Relaxed structures from a DFT study of Ga on As's site in GaAs (F-43m)

They can include metastable forms, forms that only their symmetry keeps from distorting, and reference structures, such as a clean host or a free molecule. Many lattices were held, and may come from another functional. Learned potentials proposed many of the starting structures, and made any amorphous part.

A supercell with the defect (107 As and 109 Ga atoms, charge +1, net moment 3 μB), relaxed in HSE06:
216
Lattice="0 0 -17.0037 17.0042 0 0 0 -17.0043 0" pbc="T T T"
Ga 14.156 -14.156 -16.995
Ga 11.334 -11.334 -17.002
Ga 2.836 -8.507 -17.002
Ga 8.504 -8.503 -17.002
Ga 5.681 -5.681 -16.995
Ga 16.942 -16.942 -16.936
Ga 2.906 -2.905 -16.932
As 1.429 -15.572 -15.572
As 7.088 -15.585 -15.584
As 12.749 -15.587 -15.587
As 9.918 -12.751 -15.586
As 4.254 -12.749 -15.584
As 15.587 -12.749 -15.587
As 1.417 -9.919 -15.586
As 7.086 -9.918 -15.586
As 12.751 -9.919 -15.586
As 4.251 -7.087 -15.587
As 9.918 -7.086 -15.586
As 15.585 -7.088 -15.584
As 1.401 -4.264 -15.574
As 7.087 -4.251 -15.587
As 12.749 -4.254 -15.585
As 4.264 -1.401 -15.573
As 9.919 -1.417 -15.586
As 15.571 -1.429 -15.572
Ga 14.155 -16.993 -14.154
Ga 5.669 -14.169 -14.169
Ga 11.333 -14.166 -14.167
Ga 16.993 -14.155 -14.155
Ga 2.835 -11.333 -14.169
Ga 8.502 -11.335 -14.168
Ga 14.166 -11.333 -14.167
Ga 0 -8.504 -14.169
Ga 5.671 -8.504 -14.167
Ga 11.335 -8.502 -14.168
Ga 2.843 -5.681 -14.156
Ga 8.504 -5.671 -14.167
Ga 14.169 -5.669 -14.169
Ga -0.001 -2.832 -14.154
Ga 5.681 -2.843 -14.156
Ga 11.333 -2.835 -14.169
Ga 2.832 0.001 -14.154
Ga 8.505 0 -14.169
As 4.254 -15.585 -12.75
As 9.918 -15.587 -12.752
As 7.085 -12.752 -12.753
As 12.752 -12.752 -12.752
As 4.252 -9.918 -12.752
As 9.919 -9.919 -12.753
As 15.586 -9.918 -12.752
As 7.085 -7.085 -12.753
As 12.752 -7.085 -12.753
As 4.251 -4.251 -12.75
As 9.918 -4.252 -12.752
As 15.585 -4.254 -12.75
As 15.587 -15.587 -12.749
As 1.422 -12.748 -12.748
As 1.414 -7.089 -12.749
As 1.417 -1.417 -12.745
As 7.089 -1.414 -12.749
As 12.748 -1.422 -12.748
Ga 11.333 -17.001 -11.333
Ga 2.835 -14.17 -11.333
Ga 8.502 -14.168 -11.336
Ga 14.166 -14.166 -11.332
Ga 5.67 -11.335 -11.336
Ga 11.335 -11.335 -11.335
Ga 17 -11.334 -11.333
Ga 2.836 -8.503 -11.334
Ga 8.503 -8.503 -11.335
Ga 14.168 -8.502 -11.336
Ga 0 -5.669 -11.334
Ga 5.671 -5.671 -11.334
Ga 11.335 -5.67 -11.336
Ga 2.836 -2.836 -11.331
Ga 8.503 -2.836 -11.334
Ga 14.17 -2.835 -11.333
Ga -0.001 0.001 -11.33
Ga 5.669 0 -11.334
As 1.417 -15.585 -9.918
As 7.086 -15.587 -9.919
As 12.752 -15.587 -9.918
As 4.252 -12.751 -9.919
As 9.919 -12.753 -9.919
As 15.587 -12.752 -9.918
As 1.418 -9.918 -9.92
As 7.085 -9.919 -9.919
As 12.752 -9.919 -9.919
As 4.252 -7.085 -9.919
As 9.919 -7.085 -9.919
As 15.586 -7.086 -9.919
As 1.417 -4.252 -9.919
As 7.085 -4.252 -9.919
As 12.751 -4.252 -9.919
As 4.252 -1.417 -9.919
As 9.918 -1.419 -9.92
As 15.586 -1.417 -9.918
Ga 8.505 -17 -8.505
Ga -0.001 -14.169 -8.503
Ga 5.671 -14.166 -8.505
Ga 11.336 -14.168 -8.502
Ga 2.836 -11.334 -8.504
Ga 8.503 -11.335 -8.503
Ga 14.168 -11.336 -8.502
Ga 5.67 -8.502 -8.503
Ga 11.335 -8.503 -8.503
Ga 17 -8.505 -8.505
Ga 2.835 -5.669 -8.505
Ga 8.502 -5.67 -8.503
Ga 14.166 -5.671 -8.505
Ga -0.001 -2.835 -8.507
Ga 5.669 -2.835 -8.505
Ga 11.334 -2.836 -8.504
Ga 2.835 0.001 -8.507
Ga 14.169 0 -8.503
As 4.251 -15.587 -7.089
As 9.92 -15.587 -7.086
As 15.585 -15.585 -7.087
As 7.086 -12.752 -7.086
As 12.753 -12.753 -7.085
As 1.414 -12.748 -7.09
As 4.252 -9.919 -7.087
As 9.919 -9.919 -7.085
As 15.586 -9.92 -7.086
As 1.421 -7.091 -7.091
As 7.085 -7.085 -7.086
As 12.752 -7.086 -7.086
As 4.253 -4.254 -7.089
As 9.918 -4.252 -7.087
As 15.586 -4.251 -7.089
As 1.416 -1.416 -7.091
As 7.09 -1.421 -7.091
As 12.748 -1.414 -7.09
Ga 5.683 -16.993 -5.683
Ga 2.843 -14.156 -5.682
Ga 8.505 -14.166 -5.672
Ga 14.169 -14.169 -5.669
Ga -0.001 -11.335 -5.669
Ga 5.671 -11.333 -5.672
Ga 11.336 -11.336 -5.67
Ga 2.835 -8.505 -5.669
Ga 8.502 -8.502 -5.67
Ga 14.166 -8.506 -5.672
Ga 5.669 -5.669 -5.669
Ga 11.333 -5.671 -5.672
Ga 16.992 -5.684 -5.684
Ga 2.833 -2.834 -5.683
Ga 8.505 -2.835 -5.668
Ga 14.156 -2.843 -5.682
Ga 0.001 -0.001 -5.679
Ga 11.335 0 -5.669
As 1.409 -15.576 -4.263
As 7.089 -15.587 -4.252
As 12.751 -15.585 -4.253
As 9.92 -12.752 -4.252
As 15.586 -12.752 -4.253
As 4.251 -12.75 -4.252
As 1.417 -9.92 -4.253
As 7.086 -9.918 -4.252
As 12.752 -9.92 -4.252
As 4.253 -7.088 -4.253
As 9.918 -7.086 -4.252
As 15.587 -7.089 -4.252
As 1.428 -4.267 -4.267
As 7.088 -4.254 -4.253
As 12.749 -4.251 -4.252
As 4.266 -1.429 -4.266
As 9.919 -1.417 -4.253
As 15.575 -1.409 -4.263
Ga 2.902 -16.942 -2.895
Ga 16.943 -2.901 -2.896
Ga 0.001 -14.159 -2.833
Ga 5.683 -14.155 -2.845
Ga 11.335 -14.169 -2.835
Ga 2.835 -11.332 -2.835
Ga 8.505 -11.333 -2.838
Ga 14.169 -11.335 -2.835
Ga -0.001 -8.508 -2.835
Ga 5.669 -8.504 -2.834
Ga 11.333 -8.505 -2.838
Ga 2.832 -5.684 -2.835
Ga 8.504 -5.669 -2.834
Ga 14.155 -5.683 -2.845
Ga 5.683 -2.832 -2.835
Ga 11.332 -2.835 -2.835
Ga 8.508 0.001 -2.835
Ga 14.158 -0.001 -2.833
As 4.266 -15.571 -1.405
As 9.919 -15.585 -1.417
As 15.575 -15.575 -1.425
As 1.416 -12.746 -1.417
As 7.09 -12.748 -1.412
As 12.748 -12.748 -1.42
As 4.252 -9.919 -1.417
As 9.918 -9.918 -1.416
As 15.586 -9.92 -1.417
As 1.417 -7.092 -1.417
As 7.089 -7.089 -1.42
As 12.748 -7.09 -1.413
As 4.264 -4.264 -1.433
As 9.919 -4.252 -1.417
As 15.572 -4.266 -1.406
Ga 1.409 -1.409 -1.425
As 7.092 -1.417 -1.417
As 12.746 -1.417 -1.418
Ga 2.834 -14.154 0
Ga 8.505 -14.17 0.001
Ga -0.001 -11.332 0.001
Ga 5.669 -11.333 0.001
Ga 14.17 -8.505 0.001
Ga -0.001 -5.684 -0.003
Ga 11.333 -5.669 0.001
Ga 8.507 -2.836 0.002
Ga 14.155 -2.834 -0.001
Ga 5.684 0.001 -0.002
Ga 11.332 0.001 0.001

A supercell with the defect (107 As and 109 Ga atoms, charge +1, net moment 1 μB), relaxed in HSE06:
216
Lattice="0 0 -17.0037 17.0042 0 0 0 -17.0043 0" pbc="T T T"
Ga 11.323 -16.998 -16.996
Ga 8.495 -14.175 -17.002
Ga 14.132 -14.13 -16.993
Ga 5.668 -11.341 -17.001
Ga 11.326 -11.331 -17
Ga 2.847 -8.513 -16.991
Ga 8.511 -8.513 -16.999
Ga 14.173 -8.507 -16.998
Ga 0.041 -5.695 -16.968
Ga 5.705 -5.704 -16.987
Ga 11.331 -5.667 -16.998
Ga 2.844 -2.923 -16.992
Ga 8.5 -2.839 -16.998
Ga 14.143 -2.808 -16.983
Ga 5.655 -0.026 -16.997
As 1.416 -15.611 -15.609
As 7.074 -15.596 -15.592
As 12.749 -15.584 -15.586
As 4.248 -12.761 -15.59
As 9.914 -12.756 -15.588
As 15.586 -12.749 -15.587
As 1.418 -9.923 -15.583
As 7.088 -9.927 -15.585
As 12.752 -9.921 -15.585
As 4.263 -7.099 -15.575
As 9.923 -7.09 -15.582
As 15.585 -7.09 -15.58
As 7.097 -4.261 -15.576
As 12.749 -4.254 -15.58
As 4.264 -1.458 -15.574
As 9.916 -1.418 -15.584
As 15.587 -1.418 -15.582
As 1.442 -4.298 -15.537
Ga 14.161 -16.994 -14.161
Ga 5.666 -14.176 -14.172
Ga 11.329 -14.169 -14.166
Ga 16.996 -14.175 -14.175
Ga 2.837 -11.341 -14.17
Ga 8.502 -11.341 -14.167
Ga 14.169 -11.333 -14.164
Ga 0.005 -8.507 -14.163
Ga 5.676 -8.514 -14.162
Ga 11.339 -8.503 -14.165
Ga 8.511 -5.674 -14.161
Ga 14.173 -5.668 -14.164
Ga 0.016 -2.843 -14.171
Ga 5.688 -2.846 -14.15
Ga 11.332 -2.834 -14.166
Ga 2.842 -0.026 -14.183
Ga 8.496 -0.003 -14.169
Ga 2.851 -5.705 -14.132
As 4.246 -15.597 -12.764
As 9.914 -15.588 -12.755
As 15.588 -15.588 -12.752
As 1.418 -12.759 -12.759
As 7.083 -12.758 -12.755
As 12.75 -12.752 -12.754
As 9.919 -9.921 -12.752
As 15.586 -9.918 -12.751
As 15.591 -4.248 -12.755
As 1.42 -1.421 -12.753
As 12.75 -1.42 -12.751
As 4.253 -9.928 -12.75
As 1.418 -7.106 -12.733
As 7.09 -7.09 -12.748
As 12.756 -7.085 -12.75
As 4.261 -4.26 -12.742
As 9.925 -4.253 -12.746
As 7.097 -1.421 -12.741
Ga 11.332 -17 -11.337
Ga 2.836 -14.176 -11.343
Ga 8.501 -14.17 -11.337
Ga 14.167 -14.165 -11.338
Ga 5.671 -11.341 -11.336
Ga 11.335 -11.334 -11.335
Ga 17.002 -11.337 -11.338
Ga 2.84 -8.513 -11.327
Ga 8.505 -8.505 -11.333
Ga 14.171 -8.5 -11.332
Ga 0.004 -5.669 -11.337
Ga 5.677 -5.674 -11.327
Ga 11.34 -5.669 -11.331
Ga 2.84 -2.839 -11.338
Ga 8.51 -2.836 -11.328
Ga 14.172 -2.834 -11.337
Ga 0.004 -0.003 -11.339
Ga 5.668 -0.003 -11.342
As 1.416 -15.585 -9.924
As 7.082 -15.588 -9.925
As 12.749 -15.584 -9.924
As 4.25 -12.756 -9.925
As 9.917 -12.752 -9.921
As 15.584 -12.75 -9.922
As 1.417 -9.919 -9.918
As 7.085 -9.921 -9.919
As 12.753 -9.916 -9.919
As 4.255 -7.09 -9.915
As 9.922 -7.085 -9.917
As 15.588 -7.078 -9.918
As 1.419 -4.252 -9.921
As 7.092 -4.254 -9.914
As 12.757 -4.248 -9.915
As 4.253 -1.418 -9.922
As 9.924 -1.417 -9.915
As 15.586 -1.415 -9.923
Ga 2.842 -16.998 -8.515
Ga 8.501 -17 -8.507
Ga 14.168 -17 -8.514
Ga 0 -14.164 -8.512
Ga 5.672 -14.168 -8.509
Ga 11.334 -14.166 -8.505
Ga 2.838 -11.33 -8.512
Ga 8.503 -11.334 -8.503
Ga 14.169 -11.331 -8.503
Ga 5.673 -8.503 -8.499
Ga 11.337 -8.501 -8.501
Ga 17.001 -8.496 -8.502
Ga 2.839 -5.666 -8.507
Ga 8.507 -5.669 -8.498
Ga 14.17 -5.667 -8.501
Ga 0.002 -2.832 -8.514
Ga 5.672 -2.834 -8.506
Ga 11.336 -2.835 -8.502
As 4.252 -15.584 -7.09
As 9.914 -15.583 -7.089
As 15.575 -15.575 -7.099
As 7.084 -12.752 -7.088
As 1.41 -12.733 -7.106
As 12.749 -12.746 -7.09
As 4.253 -9.92 -7.087
As 9.919 -9.916 -7.085
As 15.585 -9.909 -7.086
As 1.429 -7.081 -7.081
As 7.087 -7.084 -7.082
As 12.754 -7.08 -7.083
As 4.257 -4.254 -7.089
As 9.922 -4.249 -7.081
As 15.595 -4.242 -7.082
As 1.419 -1.412 -7.1
As 7.086 -1.419 -7.087
As 12.747 -1.403 -7.091
Ga 0.016 -16.976 -5.71
Ga 5.677 -16.994 -5.677
Ga 11.324 -17 -5.671
Ga 8.501 -14.165 -5.671
Ga 14.165 -14.16 -5.673
Ga 2.845 -14.129 -5.707
Ga -0.001 -11.325 -5.675
Ga 5.674 -11.333 -5.67
Ga 11.335 -11.331 -5.67
Ga 2.84 -8.507 -5.665
Ga 8.506 -8.5 -5.667
Ga 14.169 -8.496 -5.67
Ga 5.673 -5.668 -5.665
Ga 11.337 -5.667 -5.668
Ga 16.999 -5.674 -5.673
Ga 2.854 -2.807 -5.694
Ga 8.501 -2.834 -5.666
Ga 14.15 -2.837 -5.688
As 7.086 -15.588 -4.25
As 12.738 -15.575 -4.263
As 1.395 -15.522 -4.308
As 4.251 -12.749 -4.253
As 9.915 -12.748 -4.255
As 15.575 -12.733 -4.263
As 1.418 -9.919 -4.252
As 7.088 -9.918 -4.252
As 12.752 -9.908 -4.253
As 4.257 -7.091 -4.252
As 4.256 -1.415 -4.251
As 9.915 -1.415 -4.251
As 15.567 -1.355 -4.271
As 9.92 -7.079 -4.25
As 15.597 -7.081 -4.241
As 1.477 -4.249 -4.24
As 7.082 -4.248 -4.248
As 12.756 -4.243 -4.244
Ga 16.794 -3.012 -3.041
Ga 2.8 -16.937 -2.943
Ga 14.129 -16.976 -2.819
Ga 5.664 -14.174 -2.842
Ga 11.326 -14.164 -2.834
Ga 16.992 -14.137 -2.846
Ga 2.836 -11.334 -2.833
Ga 8.5 -11.336 -2.837
Ga 14.163 -11.325 -2.835
Ga 0.005 -8.51 -2.829
Ga 5.675 -8.506 -2.829
Ga 11.336 -8.496 -2.837
Ga 2.87 -5.693 -2.793
Ga 8.5 -5.668 -2.831
Ga 14.164 -5.674 -2.839
Ga 5.666 -2.842 -2.818
Ga 11.324 -2.832 -2.832
Ga 8.499 -0.002 -2.83
As 4.231 -15.611 -1.419
As 9.914 -15.585 -1.418
As 15.532 -15.523 -1.438
As 7.08 -12.758 -1.416
As 1.415 -12.75 -1.419
As 12.733 -12.733 -1.424
As 4.254 -9.922 -1.416
As 9.921 -9.919 -1.418
As 15.586 -9.919 -1.416
As 1.425 -7.1 -1.41
As 7.105 -7.105 -1.416
As 12.756 -7.082 -1.405
As 4.3 -4.296 -1.392
As 9.917 -4.252 -1.415
As 15.596 -4.251 -1.356
As 7.084 -1.421 -1.414
As 12.737 -1.411 -1.415
Ga 1.597 -1.313 -1.239
Ga 16.896 -16.94 -0.034
Ga 2.829 -14.172 -0.006
Ga 0.001 -11.334 0.002
